Relaxed structures: Im-3m Na(110) on P21/m Pt6Si5(001)

5 cells of Na(110) on 3 of Pt6Si5(001), with [1-1-3] along [1-10]; the film is strained by +3.0% and +2.2% in the plane and −2.0% along its normal. The learned potential PET-MAD placed the film on the substrate, for up to three pairs of terminations. DFT then relaxed up to 6 Å on each side of the interface, with the rest of the substrate held and the rest of the film rigid, and the same atoms of each slab alone.

The interface (Na20Pt36Si30), relaxed in r2SCAN+rVV10:
86
Lattice="3.5181 6.1741 0 -7.0362 6.1741 0 0 0 38.4" pbc="T T F"
Pt -4.394 4.612 6.888
Pt -0.876 4.612 6.888
Pt -4.394 10.786 6.888
Si -0.875 0.788 7.01
Si -4.393 6.962 7.01
Si -0.875 6.962 7.01
Pt -2.635 2.346 7.052
Pt 0.883 2.346 7.052
Pt -2.635 8.52 7.052
Si -2.636 4.36 8.425
Si 0.882 4.36 8.425
Si -2.636 10.534 8.425
Si 0.879 1.571 9.26
Si -2.639 7.745 9.26
Si 0.879 7.745 9.26
Pt -4.4 5.979 9.351
Pt -0.882 5.979 9.351
Pt 2.636 5.979 9.351
Pt -0.881 1.985 10.933
Pt -2.639 4.264 10.86
Pt 0.879 4.264 10.86
Pt -4.399 8.159 10.933
Pt -0.881 8.159 10.933
Pt -2.639 10.438 10.86
Si -4.398 5.726 11.781
Si -0.879 5.726 11.781
Si 2.639 5.726 11.781
Si -2.639 2.625 12.64
Si 0.879 2.625 12.64
Si -2.639 8.799 12.64
Pt -2.639 4.956 13.605
Pt 0.879 4.956 13.605
Pt -2.639 11.13 13.605
Pt -0.879 1.218 13.653
Pt -4.398 7.393 13.653
Pt -0.879 7.393 13.653
Si -0.879 3.55 14.618
Si -4.398 9.724 14.618
Si -0.879 9.724 14.618
Si -6.157 6.623 15.477
Si -2.639 6.623 15.477
Si 0.88 6.623 15.477
Pt -2.634 4.19 16.323
Pt 0.898 4.188 16.319
Pt -2.622 10.384 16.32
Pt -0.894 1.921 16.425
Pt -4.382 8.086 16.398
Pt -0.883 8.085 16.399
Pt -6.16 6.432 17.917
Pt -2.621 6.383 17.916
Pt 0.855 6.381 17.924
Si -4.389 10.805 17.94
Si -0.872 4.532 17.975
Si -4.403 4.622 17.952
Si -4.341 7.913 18.817
Si -0.921 7.939 18.815
Si -0.91 1.717 18.89
Pt -4.254 9.937 20.121
Pt -0.905 9.946 20.15
Pt -0.819 3.731 20.213
Si -2.623 5.262 20.175
Si 0.961 5.286 20.211
Si -6.131 5.4 20.233
Pt 0.783 7.634 20.424
Pt -6.073 7.725 20.421
Pt -2.609 7.598 20.472
Na -4.388 6.333 22.531
Na -0.888 5.759 22.552
Na -0.927 1.239 22.668
Na -1.087 8.89 22.818
Na -5.052 9.621 22.81
Na -2.677 3.869 25.643
Na -2.763 11.215 25.637
Na -2.821 7.531 25.71
Na 0.755 6.287 25.756
Na 0.699 2.533 25.866
Na -1.014 1.347 28.67
Na -1.014 5.052 28.67
Na -4.532 6.287 28.67
Na -1.014 8.756 28.67
Na -4.532 9.991 28.67
Na 0.745 2.586 31.565
Na -2.773 3.821 31.565
Na 0.745 6.291 31.565
Na -2.773 7.526 31.565
Na -2.773 11.23 31.565

The strained slab of Im-3m Na(110) alone (Na20), relaxed in r2SCAN+rVV10:
20
Lattice="3.5181 6.1741 0 -7.0362 6.1741 0 0 0 22.4" pbc="T T F"
Na -0.996 1.365 6.886
Na -1.005 5.063 6.874
Na -4.527 6.3 6.875
Na -1.004 8.772 6.876
Na -4.533 10.002 6.885
Na 0.755 2.588 9.734
Na -2.755 3.821 9.726
Na 0.757 6.295 9.725
Na -2.76 7.524 9.723
Na -2.758 11.227 9.728
Na -1.003 1.356 12.631
Na -1.003 5.06 12.631
Na -4.522 6.295 12.631
Na -1.003 8.765 12.631
Na -4.522 9.999 12.631
Na 0.756 2.595 15.526
Na -2.762 3.829 15.526
Na 0.756 6.299 15.526
Na -2.762 7.534 15.526
Na -2.762 11.238 15.526

The interface (Na20Pt36Si30), relaxed in r2SCAN+rVV10:
86
Lattice="3.5181 6.1741 0 -7.0362 6.1741 0 0 0 38.4" pbc="T T F"
Si -2.629 4.181 6.843
Si 0.889 4.181 6.843
Si -2.629 10.355 6.843
Pt -0.871 2.641 6.853
Pt -4.389 8.815 6.853
Pt -0.871 8.815 6.853
Pt -6.151 6.499 7.28
Pt -2.633 6.499 7.28
Pt 0.885 6.499 7.28
Pt -4.397 4.784 8.803
Pt -0.879 4.784 8.803
Pt 2.639 4.784 8.803
Si -0.873 0.949 8.851
Si -4.391 7.123 8.851
Si -0.873 7.123 8.851
Pt -2.634 2.506 9.15
Pt 0.884 2.506 9.15
Pt -2.634 8.681 9.15
Si -2.638 4.447 10.505
Si 0.881 4.447 10.505
Si -2.638 10.621 10.505
Si 0.879 1.69 11.348
Pt -4.399 5.998 11.311
Pt -0.881 5.998 11.311
Pt 2.637 5.998 11.311
Si -2.639 7.864 11.348
Si 0.879 7.864 11.348
Pt -2.639 4.272 12.904
Pt 0.879 4.272 12.904
Pt -2.639 10.446 12.904
Pt -0.879 1.943 12.979
Pt -4.398 8.117 12.979
Pt -0.879 8.117 12.979
Si -4.398 5.726 13.808
Si -0.879 5.726 13.808
Si 2.639 5.726 13.808
Si -2.639 2.625 14.667
Si 0.879 2.625 14.667
Si -2.639 8.799 14.667
Pt 0.869 4.955 15.641
Pt -0.873 7.377 15.64
Pt -0.865 1.214 15.66
Pt -2.646 4.948 15.657
Pt -4.385 7.389 15.654
Pt -2.634 11.127 15.66
Si -0.862 9.668 16.608
Si -0.901 3.584 16.669
Si -4.361 9.769 16.659
Si -6.14 6.629 17.552
Si -2.643 6.553 17.573
Si 0.905 6.551 17.573
Pt -0.924 1.92 18.339
Pt -0.862 7.955 18.336
Pt -4.346 8.087 18.318
Pt 0.918 4.244 18.36
Pt -2.881 4.251 18.428
Pt -2.345 10.455 18.404
Si -0.927 4.266 19.886
Si -4.27 10.321 19.895
Pt -6.276 6.438 20.068
Pt -2.555 6.402 20.131
Pt 0.965 6.397 20.162
Si -4.434 4.616 20.312
Si -0.771 7.946 20.733
Si -0.913 1.84 20.812
Si -4.406 7.825 20.76
Na 0.993 3.791 22.283
Na -2.454 4.601 22.54
Na -2.585 8.812 22.792
Na -6.003 6.242 22.898
Na 0.863 7.142 23.102
Na -0.661 2.403 25.683
Na 2.689 4.806 25.759
Na -4.247 7.311 25.798
Na -0.739 9.761 25.789
Na -0.879 6.006 25.853
Na 0.999 3.561 28.714
Na -2.519 4.796 28.714
Na -6.037 6.031 28.714
Na 0.999 7.266 28.714
Na -2.519 8.501 28.714
Na -0.76 2.33 31.609
Na -0.76 6.035 31.609
Na -4.278 7.27 31.609
Na -0.76 9.739 31.609
Na -4.278 10.974 31.609
